Relaxed structures from a DFT study of gaseous GaMe2(StBu); name: (tert-butanethiolato)dimethylgallium

They can include metastable forms and fragments. An ion may have rearranged or come apart. Learned potentials proposed many of the starting structures.

The neutral form of GaMe2(StBu) (6 C, 1 Ga, 15 H and 1 S atoms, singlet), relaxed in ωB97X-D3(BJ):
23
pbc="F F F"
Ga 0.689 0.695 1.595
C -0.613 2.14 1.314
H -1.537 1.815 0.815
H -0.877 2.6 2.279
H -0.155 2.924 0.689
C 1.906 0.659 3.135
H 2.471 1.603 3.204
H 1.332 0.557 4.071
H 2.622 -0.174 3.077
C -0.035 0.424 -1.885
C -0.189 -0.905 -1.143
C -1.62 -1.082 -0.629
C 0.173 -2.066 -2.078
S 1.006 -1.012 0.253
H -0.3 1.277 -1.244
H 1.001 0.561 -2.23
H -0.699 0.445 -2.766
H -1.903 -0.27 0.057
H -1.727 -2.036 -0.091
H -2.331 -1.077 -1.473
H -0.509 -2.079 -2.944
H 1.204 -1.965 -2.45
H 0.09 -3.032 -1.557

The cation of GaMe2(StBu) (6 C, 1 Ga, 15 H and 1 S atoms, charge +1, doublet), relaxed in ωB97X-D3(BJ):
23
pbc="F F F"
Ga -0.127 1.014 1.629
C -1.603 2.197 1.217
H -2.029 1.998 0.224
H -2.398 2.043 1.965
H -1.279 3.247 1.269
C 1.558 0.9 2.574
H 2.107 1.849 2.487
H 1.351 0.723 3.642
H 2.189 0.079 2.208
C 0.883 0.171 -1.024
C -0.067 -1.021 -0.886
C -1.349 -0.818 -1.717
C 0.624 -2.34 -1.251
S -0.67 -1.181 0.832
H 0.375 1.131 -0.813
H 1.774 0.065 -0.387
H 1.234 0.245 -2.065
H -1.876 0.11 -1.447
H -2.041 -1.666 -1.61
H -1.055 -0.746 -2.776
H 0.938 -2.293 -2.305
H 1.519 -2.513 -0.635
H -0.058 -3.195 -1.132

The anion of GaMe2(StBu) (6 C, 1 Ga, 15 H and 1 S atoms, charge -1, doublet), relaxed in ωB97X-D3(BJ):
23
pbc="F F F"
Ga 0.432 -1.004 1.562
C -1.204 -0.384 2.597
H -2.138 -0.421 2.013
H -1.338 -1.009 3.499
H -1.045 0.662 2.922
C 2.055 -1.084 2.771
H 2.248 -0.087 3.209
H 1.895 -1.794 3.602
H 2.96 -1.394 2.222
C 0.163 1.724 -2.305
C -0.049 0.482 -1.43
C -1.512 0.42 -0.977
C 0.294 -0.778 -2.234
S 1.076 0.632 0.009
H -0.09 2.639 -1.747
H 1.217 1.801 -2.618
H -0.469 1.677 -3.211
H -1.763 1.291 -0.352
H -1.694 -0.486 -0.38
H -2.19 0.402 -1.853
H -0.372 -0.879 -3.113
H 1.337 -0.738 -2.585
H 0.186 -1.673 -1.601

The neutral form of GaMe(StBu) (5 C, 1 Ga, 12 H and 1 S atoms, doublet), relaxed in ωB97X-D3(BJ):
19
pbc="F F F"
Ga -0.088 0.141 2.184
C 0.891 0.554 3.863
H 1.959 0.708 3.646
H 0.781 -0.267 4.587
H 0.48 1.469 4.319
C -0.575 -1.542 -0.871
C -0.074 -0.105 -1.034
C -1.249 0.876 -1.05
C 0.738 0.025 -2.329
S 1.092 0.323 0.327
H -1.22 -1.818 -1.723
H -1.167 -1.651 0.052
H 0.266 -2.249 -0.825
H -0.894 1.914 -1.135
H -1.847 0.791 -0.129
H -1.911 0.661 -1.907
H 1.12 1.05 -2.454
H 0.101 -0.217 -3.196
H 1.597 -0.663 -2.326

The cation of GaMe(StBu) (5 C, 1 Ga, 12 H and 1 S atoms, charge +1, singlet), relaxed in ωB97X-D3(BJ):
19
pbc="F F F"
Ga -0.54 -0.603 -1.904
C -1.782 0.075 -3.189
H -1.556 1.132 -3.397
H -1.697 -0.507 -4.119
H -2.806 -0.014 -2.795
C 0.172 -1.043 2.038
C 0.632 -0.227 0.829
C -0.414 0.827 0.451
C 1.997 0.419 1.068
S 0.859 -1.444 -0.58
H 0.085 -0.377 2.911
H -0.805 -1.516 1.861
H 0.899 -1.83 2.284
H -0.095 1.427 -0.425
H -0.557 1.549 1.27
H -1.411 0.374 0.277
H 1.928 1.101 1.931
H 2.331 0.997 0.193
H 2.76 -0.339 1.295

The anion of GaMe(StBu) (5 C, 1 Ga, 12 H and 1 S atoms, charge -1, singlet), relaxed in ωB97X-D3(BJ):
19
pbc="F F F"
Ga 1.572 0.145 -1.885
C 1.837 -1.582 -3.008
H 2.572 -1.426 -3.818
H 2.19 -2.418 -2.375
H 0.88 -1.899 -3.465
C -1.516 -0.429 1.713
C -0.52 0.263 0.773
C -1.21 1.438 0.071
C 0.676 0.78 1.582
S 0.036 -0.976 -0.461
H -1.885 0.277 2.482
H -2.379 -0.814 1.147
H -1.039 -1.283 2.221
H -0.509 1.936 -0.618
H -1.571 2.181 0.809
H -2.07 1.083 -0.52
H 0.347 1.511 2.346
H 1.405 1.268 0.917
H 1.186 -0.054 2.09
